Crystal record: MgCu2SnSe2S2 (P222)

MgCu2SnSe2S2 was derived from MgAg2SnS4 (P-42m; itself a constructed crystal) by replacing Ag by Cu, then making a 2 + 2 superlattice of S and Se (100) planes.

Method
r2SCAN: meta-GGA DFT (VASP), gave the structure
HSE06: hybrid DFT (VASP), at the r2SCAN geometry
PBEsol: plane-wave DFT (VASP), relaxed for itself
SCAN+rVV10: meta-GGA DFT (VASP), at the r2SCAN geometry

Computing times, on virtual CPUs of a shared Intel Xeon server
Method | k-points | One run
r2SCAN (VASP) | 6×6×3 | 5.7 min on 16 CPUs
PBEsol (VASP) | 6×6×3 | 3 min on 8 CPUs
SCAN+rVV10 (VASP) | 6×6×3 | 9.2 min on 12 CPUs
HSE06 (VASP) | 3×3×2 | 14 min on 16 CPUs
One run is the wall time to compute the 16-atom cell from scratch, at fixed geometry with those k-points, plus any analysis of its bands, orbitals and charges, which differs between methods.

The formation energy's elemental references include the S8 molecule. Optical values are for the mean permittivity over polarisations, from direct transitions, broadened by 0.1 eV or more, and lack excitons, local fields and phonons. They have a k-mesh of their own (8×8×4), which can leave them a few per cent off. The onset of absorption is not the band gap. In tests on known crystals, it was typically 23% too low in PBEsol and 8% too low in r2SCAN. In tests on known crystals, the index and extinction at 193 nm were typically 0.1 off, and at times 0.6. A method whose gap is too narrow can find absorption in a crystal that is really transparent at that wavelength. SCAN+rVV10 is the meta-GGA SCAN with nonlocal correlation for dispersion forces. SCAN+rVV10 typically makes a semiconductor's gap 0.8 eV too narrow.

Structure
data_MgCu2SnSe2S2
_symmetry_space_group_name_H-M 'P222'
_symmetry_Int_Tables_number 16
_cell_length_a 5.561
_cell_length_b 5.646
_cell_length_c 11.31
_cell_angle_alpha 90
_cell_angle_beta 90
_cell_angle_gamma 90
loop_
_atom_site_label
_atom_site_fract_x
_atom_site_fract_y
_atom_site_fract_z
Mg1 0.5 0.5 0.5
Mg2 0.5 0.5 0
Se1 0.2223 0.2559 0.6318
S1 0.2327 0.2472 0.117
Cu1 0 0 0.5
Cu2 0 0 0
Cu3 0 0.5 0.2264
Sn1 0.5 0 0.2401

Properties
Property | Method and value
Band gap (eV) | r2SCAN gives 0.09, HSE06 gives 0.81, PBEsol gives 0.00, SCAN+rVV10 gives 0.00
Formation energy (eV/atom) | r2SCAN gives −0.672, PBEsol gives −0.552
Volume per atom (Å³) | r2SCAN gives 22.19, PBEsol gives 21.85
Onset of strong absorption (10 per μm), in eV | r2SCAN gives 1.35
Reflectance at 589 nm (%) | r2SCAN gives 22.8, PBEsol gives 25.1
Refractive index at 589 nm | r2SCAN gives 2.64, PBEsol gives 2.78
Extinction coefficient at 193 nm | r2SCAN gives 1.56, PBEsol gives 2.00